Relaxed crystal structures

Ba2Zn (I4/mmm), relaxed in r2SCAN+rVV10:
{"group": "I4/mmm", "cell": {"a": 4.111, "c": 15.045}, "sites": [["Ba", "4e", 0, 0, 0.3744], ["Zn", "2a", 0, 0, 0]]}

BaZnSi (P63/mmc), relaxed in r2SCAN+rVV10:
{"group": "P6_3/mmc", "cell": {"a": 4.332, "c": 9.786}, "sites": [["Ba", "2a", 0, 0, 0], ["Zn", "2c", "1/3", "2/3", 0.25], ["Si", "2d", "1/3", "2/3", 0.75]]}

BaZn2 (Imma), relaxed in r2SCAN+rVV10:
{"group": "Imma", "cell": {"a": 4.998, "b": 8.058, "c": 7.473}, "sites": [["Ba", "4e", 0, 0.25, 0.5668], ["Zn", "8h", 0, 0.0843, 0.1547]]}

BaZn2 (Imma), relaxed in PBE:
{"group": "Imma", "cell": {"a": 5.013, "b": 8.144, "c": 7.822}, "sites": [["Ba", "4e", 0, 0.25, 0.5569], ["Zn", "8h", 0, 0.077, 0.1605]]}

BaZnH (P4/nmm), relaxed in r2SCAN+rVV10:
{"group": "P4/nmm", "origin": 2, "cell": {"a": 4.188, "c": 8.652}, "sites": [["Ba", "2c", 0.25, 0.25, 0.1824], ["Zn", "2b", 0.75, 0.25, 0.5], ["H", "2a", 0.75, 0.25, 0]]}

BaZnH (Cmcm), relaxed in r2SCAN+rVV10:
{"group": "Cmcm", "cell": {"a": 4.348, "b": 15.665, "c": 4.449}, "sites": [["Ba", "4c", 0, 0.1566, 0.25], ["Zn", "4c", 0, 0.4686, 0.25], ["H", "4c", 0, 0.7528, 0.25]]}

Ba2ZnH2 (I4/mmm), relaxed in r2SCAN+rVV10:
{"group": "I4/mmm", "cell": {"a": 4.213, "c": 14.885}, "sites": [["Ba", "4e", 0, 0, 0.3529], ["Zn", "2a", 0, 0, 0], ["H", "4d", 0, 0.5, 0.25]]}

BaZnI (P-3m1), relaxed in r2SCAN+rVV10:
{"group": "P-3m1", "cell": {"a": 4.635, "c": 12.373}, "sites": [["Ba", "2c", 0, 0, 0.1957], ["Zn", "2d", "1/3", "2/3", -0.0004], ["I", "2d", "1/3", "2/3", 0.3653]]}

Ba2Zn2I (R-3m), relaxed in r2SCAN+rVV10:
{"group": "R-3m", "cell": {"a": 4.612, "c": 28.017}, "sites": [["Ba", "6c", 0, 0, 0.4233], ["Zn", "6c", 0, 0, 0.167], ["I", "3a", 0, 0, 0]]}

Ba2Zn3I (R-3m), relaxed in r2SCAN+rVV10:
{"group": "R-3m", "cell": {"a": 4.936, "c": 28.168}, "sites": [["Ba", "6c", 0, 0, 0.4138], ["Zn", "9d", 0.5, 0, 0.5], ["I", "3a", 0, 0, 0]]}

Ba2Zn3Se (R-3m), relaxed in r2SCAN+rVV10:
{"group": "R-3m", "cell": {"a": 4.805, "c": 27.427}, "sites": [["Ba", "6c", 0, 0, 0.4012], ["Zn", "9d", 0.5, 0, 0.5], ["Se", "3a", 0, 0, 0]]}

Ba2Zn3Se (R-3m), relaxed in PBE:
{"group": "R-3m", "cell": {"a": 4.891, "c": 27.516}, "sites": [["Ba", "6c", 0, 0, 0.401], ["Zn", "9d", 0.5, 0, 0.5], ["Se", "3a", 0, 0, 0]]}
